Relaxed structures from a DFT study of the step PH3(g) → PH2* + H* (at the two atoms of one dimer (bare Si and bare Si)) on clean Si(001)-2×1

They can include metastable forms, forms that only their symmetry keeps from distorting, and reference structures, such as a clean host or a free molecule. Many lattices were held, and may come from another functional. Learned potentials proposed many of the starting structures, and made any amorphous part.

A slab (35 H, 1 P and 112 Si atoms), relaxed in r2SCAN+rVV10 with the first 64 atoms held:
148
Lattice="15.3748 0 0 0 15.3748 0 0 0 21" pbc="T T F"
H 1.922 0.789 4.75
H 5.766 0.789 4.75
H 9.609 0.789 4.75
H 13.453 0.789 4.75
H 1.922 3.055 4.75
H 5.766 3.055 4.75
H 9.609 3.055 4.75
H 13.453 3.055 4.75
H 1.922 4.633 4.75
H 5.766 4.633 4.75
H 9.609 4.633 4.75
H 13.453 4.633 4.75
H 1.922 6.899 4.75
H 5.766 6.899 4.75
H 9.609 6.899 4.75
H 13.453 6.899 4.75
H 1.922 8.476 4.75
H 5.766 8.476 4.75
H 9.609 8.476 4.75
H 13.453 8.476 4.75
H 1.922 10.742 4.75
H 5.766 10.742 4.75
H 9.609 10.742 4.75
H 13.453 10.742 4.75
H 1.922 12.32 4.75
H 5.766 12.32 4.75
H 9.609 12.32 4.75
H 13.453 12.32 4.75
H 1.922 14.586 4.75
H 5.766 14.586 4.75
H 9.609 14.586 4.75
H 13.453 14.586 4.75
Si 1.922 1.922 5.718
Si 5.766 1.922 5.718
Si 9.609 1.922 5.718
Si 13.453 1.922 5.718
Si 1.922 5.766 5.718
Si 5.766 5.766 5.718
Si 9.609 5.766 5.718
Si 13.453 5.766 5.718
Si 1.922 9.609 5.718
Si 5.766 9.609 5.718
Si 9.609 9.609 5.718
Si 13.453 9.609 5.718
Si 1.922 13.453 5.718
Si 5.766 13.453 5.718
Si 9.609 13.453 5.718
Si 13.453 13.453 5.718
Si 0 1.922 7.077
Si 3.844 1.922 7.077
Si 7.687 1.922 7.077
Si 11.531 1.922 7.077
Si 0 5.766 7.077
Si 3.844 5.766 7.077
Si 7.687 5.766 7.077
Si 11.531 5.766 7.077
Si 0 9.609 7.077
Si 3.844 9.609 7.077
Si 7.687 9.609 7.077
Si 11.531 9.609 7.077
Si 0 13.453 7.077
Si 3.844 13.453 7.077
Si 7.687 13.453 7.077
Si 11.531 13.453 7.077
Si 3.862 0 8.437
Si 7.624 0 8.432
Si 11.544 0 8.435
Si 15.311 0 8.43
Si 3.904 3.842 8.43
Si 7.672 3.842 8.435
Si 11.587 3.844 8.436
Si 15.356 3.844 8.434
Si 3.86 7.687 8.434
Si 7.629 7.688 8.427
Si 11.558 7.687 8.427
Si 15.313 7.687 8.43
Si 3.904 11.532 8.429
Si 7.672 11.533 8.434
Si 11.588 11.53 8.436
Si 15.356 11.531 8.434
Si 1.89 0 9.688
Si 9.575 -0.001 9.692
Si 1.951 3.844 9.688
Si 9.633 3.847 9.703
Si 1.891 7.687 9.689
Si 9.589 7.688 9.672
Si 1.952 11.531 9.688
Si 9.633 11.527 9.702
Si 5.74 0 9.894
Si 13.424 0 9.887
Si 5.792 3.836 9.884
Si 13.478 3.847 9.89
Si 5.743 7.687 9.883
Si 13.431 7.687 9.889
Si 5.792 11.538 9.883
Si 13.479 11.529 9.889
Si 1.923 1.922 11.013
Si 9.609 1.919 11.024
Si 1.922 5.765 11.014
Si 9.64 5.779 11.003
Si 1.922 9.61 11.013
Si 9.644 9.595 11.003
Si 1.923 13.453 11.013
Si 9.61 13.454 11.024
Si 5.77 1.921 11.305
Si 13.455 1.921 11.294
Si 5.757 5.76 11.283
Si 13.446 5.766 11.299
Si 5.757 9.613 11.282
Si 13.448 9.61 11.297
Si 5.77 13.453 11.304
Si 13.456 13.453 11.294
Si 0.108 1.815 12.547
Si 3.737 2.027 12.549
Si 3.738 5.657 12.548
Si 11.41 5.719 12.536
Si 7.8 5.803 12.504
Si 0.103 5.872 12.545
Si 0.104 9.503 12.544
Si 7.8 9.567 12.502
Si 3.738 9.72 12.547
Si 11.414 9.657 12.535
Si 3.737 13.349 12.55
Si 0.108 13.559 12.547
Si 7.797 1.804 12.567
Si 11.432 2.024 12.552
Si 11.433 13.352 12.552
Si 7.796 13.568 12.566
Si 2.849 0.001 13.286
Si 10.547 0.001 13.293
Si 0.989 3.845 13.28
Si 8.73 3.811 13.284
Si 2.859 7.688 13.28
Si 0.99 11.529 13.28
Si 8.727 11.56 13.281
Si 10.893 7.688 13.735
Si 8.487 7.686 13.75
Si 0.624 0 14.006
Si 3.213 3.843 14.005
Si 10.942 3.866 13.97
Si 0.633 7.688 13.998
Si 3.214 11.533 14.006
Si 10.941 11.508 13.967
Si 8.322 15.373 14.024
H 7.918 7.687 15.128
H 13.007 7.631 15.485
P 11.638 7.542 15.873
H 11.528 8.941 16.109

A slab (35 H, 1 P and 112 Si atoms), relaxed in rev-vdW-DF2 with the first 64 atoms held:
148
Lattice="15.3748 0 0 0 15.3748 0 0 0 21" pbc="T T F"
H 1.922 0.789 4.75
H 5.766 0.789 4.75
H 9.609 0.789 4.75
H 13.453 0.789 4.75
H 1.922 3.055 4.75
H 5.766 3.055 4.75
H 9.609 3.055 4.75
H 13.453 3.055 4.75
H 1.922 4.633 4.75
H 5.766 4.633 4.75
H 9.609 4.633 4.75
H 13.453 4.633 4.75
H 1.922 6.899 4.75
H 5.766 6.899 4.75
H 9.609 6.899 4.75
H 13.453 6.899 4.75
H 1.922 8.476 4.75
H 5.766 8.476 4.75
H 9.609 8.476 4.75
H 13.453 8.476 4.75
H 1.922 10.742 4.75
H 5.766 10.742 4.75
H 9.609 10.742 4.75
H 13.453 10.742 4.75
H 1.922 12.32 4.75
H 5.766 12.32 4.75
H 9.609 12.32 4.75
H 13.453 12.32 4.75
H 1.922 14.586 4.75
H 5.766 14.586 4.75
H 9.609 14.586 4.75
H 13.453 14.586 4.75
Si 1.922 1.922 5.718
Si 5.766 1.922 5.718
Si 9.609 1.922 5.718
Si 13.453 1.922 5.718
Si 1.922 5.766 5.718
Si 5.766 5.766 5.718
Si 9.609 5.766 5.718
Si 13.453 5.766 5.718
Si 1.922 9.609 5.718
Si 5.766 9.609 5.718
Si 9.609 9.609 5.718
Si 13.453 9.609 5.718
Si 1.922 13.453 5.718
Si 5.766 13.453 5.718
Si 9.609 13.453 5.718
Si 13.453 13.453 5.718
Si 0 1.922 7.077
Si 3.844 1.922 7.077
Si 7.687 1.922 7.077
Si 11.531 1.922 7.077
Si 0 5.766 7.077
Si 3.844 5.766 7.077
Si 7.687 5.766 7.077
Si 11.531 5.766 7.077
Si 0 9.609 7.077
Si 3.844 9.609 7.077
Si 7.687 9.609 7.077
Si 11.531 9.609 7.077
Si 0 13.453 7.077
Si 3.844 13.453 7.077
Si 7.687 13.453 7.077
Si 11.531 13.453 7.077
Si 3.861 0 8.448
Si 7.623 0 8.444
Si 11.544 0 8.446
Si 15.31 0 8.443
Si 3.904 3.842 8.442
Si 7.672 3.842 8.445
Si 11.587 3.844 8.449
Si 15.355 3.844 8.446
Si 3.86 7.687 8.445
Si 7.629 7.688 8.438
Si 11.558 7.687 8.438
Si 15.312 7.687 8.442
Si 3.904 11.532 8.441
Si 7.673 11.533 8.445
Si 11.588 11.53 8.448
Si 15.356 11.531 8.445
Si 1.891 0 9.712
Si 9.576 -0.001 9.716
Si 1.949 3.844 9.712
Si 9.631 3.845 9.727
Si 1.892 7.687 9.713
Si 9.589 7.688 9.696
Si 1.95 11.531 9.712
Si 9.631 11.529 9.726
Si 5.739 0 9.913
Si 13.423 0 9.907
Si 5.793 3.836 9.901
Si 13.479 3.846 9.91
Si 5.743 7.686 9.901
Si 13.43 7.687 9.908
Si 5.793 11.538 9.901
Si 13.48 11.529 9.909
Si 1.923 1.922 11.048
Si 9.639 5.778 11.037
Si 1.922 9.609 11.05
Si 9.642 9.597 11.037
Si 1.923 13.453 11.049
Si 9.61 1.917 11.06
Si 1.921 5.765 11.051
Si 9.611 13.455 11.06
Si 5.771 1.922 11.33
Si 13.456 1.921 11.321
Si 5.756 5.76 11.307
Si 13.446 5.765 11.325
Si 5.756 9.613 11.307
Si 13.448 9.61 11.324
Si 5.771 13.452 11.329
Si 13.456 13.454 11.321
Si 7.794 5.801 12.545
Si 7.794 9.569 12.544
Si 0.103 1.805 12.591
Si 7.792 1.793 12.61
Si 3.743 2.039 12.591
Si 11.438 2.031 12.597
Si 3.743 5.647 12.591
Si 11.413 5.708 12.575
Si 0.097 5.881 12.589
Si 0.098 9.493 12.588
Si 3.743 9.729 12.591
Si 11.417 9.668 12.575
Si 3.744 13.338 12.592
Si 11.439 13.345 12.597
Si 0.103 13.568 12.591
Si 7.791 13.579 12.609
Si 2.853 0.001 13.327
Si 10.544 0.001 13.342
Si 0.99 3.845 13.326
Si 8.736 3.805 13.332
Si 2.858 7.688 13.325
Si 0.991 11.529 13.326
Si 8.733 11.565 13.329
Si 8.487 7.685 13.799
Si 10.901 7.688 13.77
Si 0.613 -0.001 14.092
Si 3.232 3.843 14.093
Si 10.965 3.867 14.059
Si 0.616 7.687 14.087
Si 3.233 11.533 14.094
Si 10.963 11.508 14.056
Si 8.301 15.373 14.113
H 7.911 7.687 15.189
H 13.04 7.631 15.514
P 11.662 7.534 15.92
H 11.555 8.948 16.157

A slab (35 H, 1 P and 112 Si atoms), relaxed in PBEsol with the first 64 atoms held:
148
Lattice="15.3748 0 0 0 15.3748 0 0 0 21" pbc="T T F"
H 1.922 0.789 4.75
H 5.766 0.789 4.75
H 9.609 0.789 4.75
H 13.453 0.789 4.75
H 1.922 3.055 4.75
H 5.766 3.055 4.75
H 9.609 3.055 4.75
H 13.453 3.055 4.75
H 1.922 4.633 4.75
H 5.766 4.633 4.75
H 9.609 4.633 4.75
H 13.453 4.633 4.75
H 1.922 6.899 4.75
H 5.766 6.899 4.75
H 9.609 6.899 4.75
H 13.453 6.899 4.75
H 1.922 8.476 4.75
H 5.766 8.476 4.75
H 9.609 8.476 4.75
H 13.453 8.476 4.75
H 1.922 10.742 4.75
H 5.766 10.742 4.75
H 9.609 10.742 4.75
H 13.453 10.742 4.75
H 1.922 12.32 4.75
H 5.766 12.32 4.75
H 9.609 12.32 4.75
H 13.453 12.32 4.75
H 1.922 14.586 4.75
H 5.766 14.586 4.75
H 9.609 14.586 4.75
H 13.453 14.586 4.75
Si 1.922 1.922 5.718
Si 5.766 1.922 5.718
Si 9.609 1.922 5.718
Si 13.453 1.922 5.718
Si 1.922 5.766 5.718
Si 5.766 5.766 5.718
Si 9.609 5.766 5.718
Si 13.453 5.766 5.718
Si 1.922 9.609 5.718
Si 5.766 9.609 5.718
Si 9.609 9.609 5.718
Si 13.453 9.609 5.718
Si 1.922 13.453 5.718
Si 5.766 13.453 5.718
Si 9.609 13.453 5.718
Si 13.453 13.453 5.718
Si 0 1.922 7.077
Si 3.844 1.922 7.077
Si 7.687 1.922 7.077
Si 11.531 1.922 7.077
Si 0 5.766 7.077
Si 3.844 5.766 7.077
Si 7.687 5.766 7.077
Si 11.531 5.766 7.077
Si 0 9.609 7.077
Si 3.844 9.609 7.077
Si 7.687 9.609 7.077
Si 11.531 9.609 7.077
Si 0 13.453 7.077
Si 3.844 13.453 7.077
Si 7.687 13.453 7.077
Si 11.531 13.453 7.077
Si 3.86 0 8.435
Si 7.617 0 8.432
Si 11.543 0 8.434
Si 15.305 0 8.43
Si 3.909 3.842 8.429
Si 7.674 3.842 8.434
Si 11.591 3.844 8.436
Si 15.355 3.844 8.433
Si 3.858 7.687 8.432
Si 7.623 7.687 8.427
Si 11.558 7.687 8.425
Si 15.306 7.687 8.43
Si 3.909 11.533 8.429
Si 7.673 11.533 8.433
Si 11.592 11.531 8.436
Si 15.356 11.531 8.433
Si 1.888 -0.001 9.687
Si 9.573 -0.001 9.691
Si 1.952 3.843 9.687
Si 9.635 3.846 9.705
Si 1.889 7.687 9.687
Si 9.588 7.687 9.669
Si 1.953 11.531 9.687
Si 9.634 11.528 9.702
Si 5.734 -0.001 9.893
Si 13.419 0 9.887
Si 5.796 3.835 9.882
Si 13.481 3.846 9.89
Si 5.738 7.686 9.881
Si 13.426 7.687 9.889
Si 5.796 11.537 9.882
Si 13.483 11.53 9.888
Si 1.923 1.922 11.015
Si 9.611 1.917 11.027
Si 1.921 5.765 11.017
Si 9.64 5.779 11.006
Si 1.921 9.609 11.016
Si 9.641 9.596 11.004
Si 1.924 13.452 11.016
Si 9.612 13.455 11.028
Si 5.77 1.921 11.299
Si 13.456 1.92 11.29
Si 5.752 5.76 11.276
Si 13.443 5.765 11.295
Si 5.751 9.612 11.276
Si 13.446 9.611 11.292
Si 5.77 13.452 11.298
Si 13.456 13.454 11.29
Si 0.105 1.796 12.545
Si 3.741 2.046 12.546
Si 3.738 5.64 12.548
Si 11.411 5.704 12.538
Si 7.793 5.805 12.497
Si 0.097 5.887 12.54
Si 0.099 9.485 12.539
Si 7.792 9.565 12.496
Si 3.737 9.735 12.547
Si 11.414 9.673 12.531
Si 3.742 13.329 12.547
Si 0.105 13.575 12.545
Si 7.794 1.783 12.563
Si 11.436 2.038 12.552
Si 11.437 13.337 12.553
Si 7.793 13.587 12.564
Si 2.841 0 13.233
Si 1.001 3.844 13.231
Si 8.749 3.802 13.23
Si 2.839 7.688 13.236
Si 1.002 11.528 13.231
Si 8.747 11.568 13.229
Si 10.532 0 13.251
Si 8.5 7.685 13.737
Si 10.901 7.691 13.717
Si 0.633 -0.001 14.029
Si 3.21 3.842 14.031
Si 10.944 3.865 13.997
Si 0.625 7.686 14.023
Si 3.212 11.533 14.032
Si 10.944 11.506 13.994
Si 8.32 15.372 14.053
H 7.929 7.686 15.131
H 13.009 7.667 15.466
P 11.628 7.571 15.867
H 11.518 8.994 16.053
